Relaxed structures: C2/m NiPS3(001) on P63/mmc K3As(0001)

1 cell of NiPS3(001) on 2 of K3As(0001), with [100] along [11-20]; the film is strained by −0.7% and −0.8% in the plane and +0.8% along its normal. The learned potential PET-MAD placed the film on the substrate, for up to three pairs of terminations. DFT then relaxed up to 6 Å on each side of the interface, with the rest of the substrate held and the rest of the film rigid, and the same atoms of each slab alone.

The interface (10 As, 30 K, 16 Ni, 16 P and 48 S atoms), relaxed in r2SCAN+rVV10:
120
Lattice="5.7547 0 0 0 9.9675 0 0 0 64" pbc="T T F"
K 0.006 3.327 7.575
K 2.884 8.311 7.575
K 0.006 0.001 9.333
As 2.871 1.655 9.328
K 2.884 4.985 9.333
As 5.748 6.639 9.328
K 5.753 3.322 11.073
K 2.876 8.306 11.073
K 2.877 1.661 12.758
K 0 6.645 12.758
K 0 0 14.467
As 0 3.322 14.467
K 2.877 4.984 14.467
As 2.877 8.306 14.467
K 2.877 1.661 16.176
K 0 6.645 16.176
K 0 3.322 17.843
K 2.877 8.306 17.843
K 0 0 19.552
As 2.877 1.661 19.552
K 2.877 4.984 19.552
As 0 6.645 19.552
K 0 3.322 21.261
K 2.877 8.306 21.261
K 2.877 1.661 22.928
K 0 6.645 22.928
K 0 0 24.637
As 0 3.322 24.637
K 2.877 4.984 24.637
As 2.877 8.306 24.637
K 2.877 1.661 26.346
K 0 6.645 26.346
K 0.005 3.321 28.065
K 2.878 8.313 28.064
As 2.881 1.673 29.648
As 0.003 6.658 29.649
K 0.004 0.017 30.197
K 2.881 4.999 30.177
K 0.005 3.369 31.596
K 2.884 8.34 31.593
S 4.846 1.676 34.163
S 1.893 3.424 34.19
S 4.738 4.974 34.191
S 1.968 6.663 34.164
S 4.772 8.41 34.187
S 1.862 9.956 34.186
P 2.872 1.696 34.613
P 5.749 6.684 34.614
Ni 0.006 3.346 35.744
Ni 2.885 8.33 35.746
Ni 0.007 0.053 35.764
Ni 2.882 5.037 35.763
P 2.897 1.698 36.8
P 0.02 6.685 36.801
S 3.887 3.411 37.245
S 1.004 4.969 37.246
S 1.011 8.395 37.246
S 3.883 9.953 37.247
S 0.927 1.702 37.268
S 3.804 6.687 37.269
S 2.943 1.7 40.549
S 0.066 6.684 40.549
S 5.75 3.404 40.557
S 2.872 4.98 40.557
S 2.872 8.388 40.557
S 5.75 9.964 40.557
P 0.976 1.7 41.003
P 3.854 6.684 41.003
Ni 3.861 0.042 42.092
Ni 3.861 3.359 42.092
Ni 0.984 5.025 42.092
Ni 0.984 8.343 42.092
P 0.991 1.7 43.18
P 3.868 6.684 43.18
S 4.779 1.7 43.635
S 1.972 3.404 43.627
S 4.849 4.98 43.627
S 1.901 6.684 43.635
S 4.849 8.388 43.627
S 1.972 9.964 43.627
S 1.046 1.7 46.932
S 3.852 3.404 46.94
S 0.975 4.98 46.94
S 3.923 6.684 46.932
S 0.975 8.388 46.94
S 3.852 9.964 46.94
P 4.833 1.7 47.386
P 1.956 6.684 47.386
Ni 1.963 0.042 48.475
Ni 1.963 3.359 48.475
Ni 4.841 5.025 48.475
Ni 4.841 8.343 48.475
P 4.848 1.7 49.563
P 1.97 6.684 49.563
S 2.881 1.7 50.017
S 0.074 3.404 50.009
S 2.952 4.98 50.009
S 0.004 6.684 50.017
S 2.952 8.388 50.009
S 0.074 9.964 50.009
S 4.902 1.7 53.315
S 1.954 3.404 53.323
S 4.832 4.98 53.323
S 2.025 6.684 53.315
S 4.832 8.388 53.323
S 1.954 9.964 53.323
P 2.936 1.7 53.769
P 0.058 6.684 53.769
Ni 0.066 0.042 54.857
Ni 0.066 3.359 54.857
Ni 2.943 5.025 54.857
Ni 2.943 8.343 54.857
P 2.95 1.7 55.946
P 0.073 6.684 55.946
S 0.983 1.7 56.4
S 3.931 3.404 56.392
S 1.054 4.98 56.392
S 3.861 6.684 56.4
S 1.054 8.388 56.392
S 3.931 9.964 56.392

The strained slab of C2/m NiPS3(001) alone (16 Ni, 16 P and 48 S atoms), relaxed in r2SCAN+rVV10:
80
Lattice="5.7547 0 0 0 9.9675 0 0 0 35.84" pbc="T T F"
S 4.854 1.7 6.801
S 1.89 3.413 6.809
S 4.768 4.971 6.808
S 1.978 6.684 6.8
S 4.768 8.396 6.809
S 1.89 9.956 6.809
P 2.879 1.701 7.269
P 0.003 6.683 7.268
Ni 0.004 0.042 8.344
Ni 0.005 3.358 8.344
Ni 2.883 5.026 8.344
Ni 2.882 8.342 8.344
P 2.889 1.7 9.432
P 0.013 6.685 9.431
S 0.908 1.7 9.89
S 3.877 3.415 9.882
S 1 4.969 9.882
S 3.788 6.684 9.889
S 1 8.4 9.883
S 3.877 9.952 9.883
S 2.945 1.7 13.186
S 5.752 3.404 13.194
S 2.874 4.98 13.194
S 0.068 6.684 13.186
S 2.874 8.388 13.194
S 5.752 9.964 13.194
P 0.978 1.7 13.64
P 3.855 6.684 13.64
Ni 3.863 0.041 14.729
Ni 3.863 3.359 14.729
Ni 0.985 5.025 14.729
Ni 0.985 8.343 14.729
P 0.993 1.7 15.817
P 3.87 6.684 15.817
S 4.78 1.7 16.271
S 1.974 3.404 16.263
S 4.851 4.98 16.263
S 1.903 6.684 16.271
S 4.851 8.388 16.263
S 1.974 9.964 16.263
S 1.047 1.7 19.569
S 3.854 3.404 19.577
S 0.977 4.98 19.577
S 3.925 6.684 19.569
S 0.977 8.388 19.577
S 3.854 9.964 19.577
P 4.835 1.7 20.023
P 1.958 6.684 20.023
Ni 1.965 0.041 21.111
Ni 1.965 3.359 21.111
Ni 4.842 5.025 21.111
Ni 4.842 8.343 21.111
P 4.85 1.7 22.2
P 1.972 6.684 22.2
S 0.076 3.404 22.646
S 2.954 4.98 22.646
S 2.954 8.388 22.646
S 0.076 9.964 22.646
S 2.883 1.7 22.654
S 0.005 6.684 22.654
S 4.904 1.7 25.951
S 1.956 3.404 25.959
S 4.833 4.98 25.959
S 2.027 6.684 25.951
S 4.833 8.388 25.959
S 1.956 9.964 25.959
P 2.937 1.7 26.406
P 0.06 6.684 26.406
Ni 0.067 0.041 27.494
Ni 0.067 3.359 27.494
Ni 2.945 5.025 27.494
Ni 2.945 8.343 27.494
P 2.952 1.7 28.583
P 0.075 6.684 28.583
S 0.985 1.7 29.037
S 3.933 3.404 29.029
S 1.056 4.98 29.029
S 3.862 6.684 29.037
S 1.056 8.388 29.029
S 3.933 9.964 29.029
